Relaxed structures from a DFT study of Ni substituting for Al at the Σ3 (111)[1-10] symmetric tilt grain boundary in CsCl-type NiAl

They can include metastable forms and reference structures, such as a clean host or a free molecule. Learned potentials proposed many of the starting structures, and made any amorphous part.

A bicrystal and its third vector (Al63Ni65), relaxed in r2SCAN:
128
Lattice="8.0999 0 0.0001 4.05 7.0148 0.0001 0.0005 0.0003 27.109" pbc="T T T"
Al 1.014 0.586 -0.002
Al 5.064 0.585 -0.002
Al 3.038 4.094 -0.002
Al 7.09 4.093 -0.002
Ni 5.064 2.924 1.182
Ni 9.114 2.924 1.185
Ni 7.089 6.431 1.185
Ni 11.139 6.431 1.185
Al 3.039 1.755 1.752
Al 7.089 1.755 1.752
Al 5.064 5.262 1.752
Al 9.114 5.262 1.76
Ni 1.014 0.586 2.588
Ni 5.064 0.587 2.582
Ni 3.04 4.093 2.582
Ni 7.088 4.093 2.582
Al 5.065 2.925 3.521
Al 9.115 2.929 3.527
Al 7.094 6.43 3.527
Al 11.137 6.43 3.527
Ni 3.043 1.757 4.278
Ni 7.089 1.757 4.278
Ni 5.066 5.261 4.278
Ni 9.116 5.263 4.301
Al 1.016 0.587 5.106
Al 5.066 0.586 5.118
Al 3.04 4.094 5.118
Al 7.092 4.095 5.118
Ni 5.067 2.925 5.963
Ni 9.117 2.928 5.984
Ni 7.093 6.432 5.983
Ni 11.14 6.432 5.983
Al 3.048 1.76 6.774
Al 7.084 1.76 6.774
Al 5.066 5.255 6.774
Al 9.116 5.263 6.789
Ni 1.015 0.586 7.521
Ni 5.066 0.579 7.601
Ni 3.034 4.098 7.601
Ni 7.098 4.098 7.601
Al 5.067 2.926 8.446
Al 9.117 2.87 8.476
Al 7.044 6.461 8.476
Al 11.189 6.46 8.475
Ni 3.051 1.761 9.268
Ni 7.084 1.761 9.267
Ni 5.067 5.255 9.267
Ni 9.117 5.264 9.256
Ni 1.018 0.588 9.977
Al 5.068 0.586 10.035
Al 3.042 4.096 10.035
Al 7.095 4.096 10.035
Ni 5.07 2.927 10.973
Ni 9.12 2.93 10.975
Ni 7.097 6.434 10.975
Ni 11.142 6.433 10.974
Al 3.03 1.75 11.757
Al 7.11 1.749 11.756
Al 5.07 5.283 11.756
Al 9.12 5.266 11.792
Ni 1.02 0.589 12.322
Ni 5.071 0.596 12.37
Ni 3.051 4.093 12.371
Ni 7.089 4.093 12.37
Al 5.07 2.928 13.542
Al 9.12 2.919 13.544
Al 7.088 6.439 13.544
Al 11.153 6.439 13.544
Ni 1.021 0.59 14.707
Ni 5.071 0.593 14.728
Ni 3.049 4.095 14.728
Ni 7.093 4.096 14.728
Al 3.044 1.758 15.306
Al 7.097 1.758 15.306
Al 5.071 5.268 15.307
Al 9.121 5.266 15.296
Ni 5.07 2.928 16.13
Ni 9.12 2.929 16.127
Ni 7.097 6.434 16.127
Ni 11.144 6.435 16.127
Al 1.019 0.589 17.059
Al 5.069 0.588 17.071
Al 3.044 4.096 17.071
Al 7.094 4.096 17.071
Ni 3.044 1.758 17.837
Ni 7.092 1.758 17.837
Ni 5.068 5.264 17.837
Ni 9.118 5.265 17.829
Al 5.068 2.926 18.661
Al 9.118 2.927 18.658
Al 7.094 6.434 18.658
Al 11.142 6.434 18.658
Ni 1.017 0.588 19.515
Ni 5.067 0.588 19.523
Ni 3.043 4.095 19.523
Ni 7.091 4.095 19.523
Al 3.042 1.757 20.328
Al 7.093 1.757 20.328
Al 5.068 5.265 20.328
Al 9.118 5.264 20.325
Ni 5.068 2.926 21.133
Ni 9.118 2.927 21.131
Ni 7.094 6.433 21.131
Ni 11.142 6.433 21.131
Al 1.017 0.588 21.993
Al 5.067 0.588 21.996
Al 3.042 4.095 21.996
Al 7.092 4.095 21.996
Ni 3.042 1.757 22.818
Ni 7.092 1.757 22.818
Ni 5.067 5.264 22.818
Ni 9.117 5.264 22.818
Al 5.066 2.925 23.585
Al 9.116 2.925 23.584
Al 7.091 6.433 23.584
Al 11.142 6.433 23.584
Ni 1.015 0.586 24.526
Ni 5.065 0.586 24.527
Ni 3.04 4.094 24.527
Ni 7.09 4.094 24.527
Al 3.04 1.756 25.349
Al 7.09 1.756 25.349
Al 5.065 5.263 25.349
Al 9.115 5.263 25.35
Ni 5.065 2.925 25.928
Ni 9.115 2.925 25.928
Ni 7.09 6.432 25.928
Ni 11.14 6.432 25.928

A bicrystal and its third vector (Al31Ni33), relaxed in r2SCAN:
64
Lattice="4.05 0 -0.0002 0 7.0148 0.0047 -0.001 0.0181 27.0909" pbc="T T T"
Al 1.014 0.584 0.003
Al 3.039 4.093 0.003
Ni 1.013 2.924 1.19
Ni 3.039 6.433 1.195
Al 3.038 1.756 1.749
Al 1.014 5.263 1.758
Ni 1.014 0.588 2.599
Ni 3.039 4.095 2.586
Al 1.014 2.932 3.529
Al 3.039 6.431 3.536
Ni 3.039 1.761 4.269
Ni 1.014 5.266 4.29
Al 1.014 0.59 5.121
Al 3.04 4.098 5.125
Ni 1.015 2.932 5.972
Ni 3.04 6.432 5.996
Al 3.039 1.768 6.768
Al 1.015 5.26 6.78
Ni 1.014 0.581 7.55
Ni 3.04 4.109 7.616
Al 1.015 2.883 8.472
Al 3.039 6.499 8.508
Ni 1.015 5.267 9.241
Ni 3.04 1.792 9.256
Ni 1.015 0.595 9.986
Al 3.039 4.114 10.034
Ni 1.014 2.944 10.967
Ni 3.039 6.445 10.977
Al 3.039 1.755 11.709
Al 1.014 5.302 11.738
Ni 1.014 0.615 12.322
Ni 3.04 4.108 12.362
Al 1.014 2.937 13.526
Al 3.039 6.462 13.531
Ni 1.014 0.612 14.698
Ni 3.039 4.113 14.716
Al 3.038 1.776 15.294
Al 1.014 5.287 15.285
Ni 1.013 2.95 16.119
Ni 3.039 6.452 16.114
Al 1.013 0.612 17.047
Al 3.038 4.119 17.058
Ni 3.038 1.784 17.825
Ni 1.014 5.289 17.816
Al 1.013 2.953 18.647
Al 3.039 6.458 18.645
Ni 1.015 0.614 19.502
Ni 3.039 4.121 19.511
Al 3.039 1.782 20.316
Al 1.014 5.292 20.313
Ni 1.014 2.955 21.119
Ni 3.04 6.459 21.117
Al 1.014 0.615 21.979
Al 3.038 4.123 21.983
Ni 3.038 1.785 22.804
Ni 1.013 5.292 22.806
Al 1.013 2.955 23.573
Al 3.038 6.464 23.572
Ni 1.012 0.62 24.513
Ni 3.036 4.128 24.514
Al 3.037 1.79 25.334
Al 1.011 5.297 25.336
Ni 1.012 2.959 25.915
Ni 3.036 6.466 25.916

A bicrystal and its third vector (Al15Ni17), relaxed in r2SCAN:
32
Lattice="4.05 0 0.0002 2.025 3.5074 0.0002 0.0012 0.001 27.0892" pbc="T T T"
Al 1.015 0.588 0.005
Ni 5.064 2.927 1.2
Al 3.04 1.757 1.757
Ni 1.015 0.588 2.602
Al 5.064 2.926 3.546
Ni 3.039 1.756 4.272
Al 1.014 0.587 5.132
Ni 5.065 2.926 6.005
Al 3.039 1.756 6.767
Ni 1.014 0.587 7.585
Al 5.064 2.925 8.545
Ni 3.039 1.756 9.201
Ni 1.014 0.588 10.006
Ni 5.064 2.926 10.997
Al 3.039 1.757 11.634
Ni 1.013 0.588 12.329
Al 5.065 2.927 13.516
Ni 1.016 0.59 14.694
Al 3.041 1.759 15.282
Ni 5.065 2.929 16.112
Al 1.016 0.591 17.042
Ni 3.041 1.76 17.815
Al 5.067 2.93 18.638
Ni 1.019 0.592 19.499
Al 3.043 1.761 20.311
Ni 5.069 2.93 21.112
Al 1.018 0.591 21.979
Ni 3.043 1.76 22.801
Al 5.068 2.929 23.571
Ni 1.017 0.591 24.512
Al 3.043 1.76 25.332
Ni 5.068 2.929 25.917
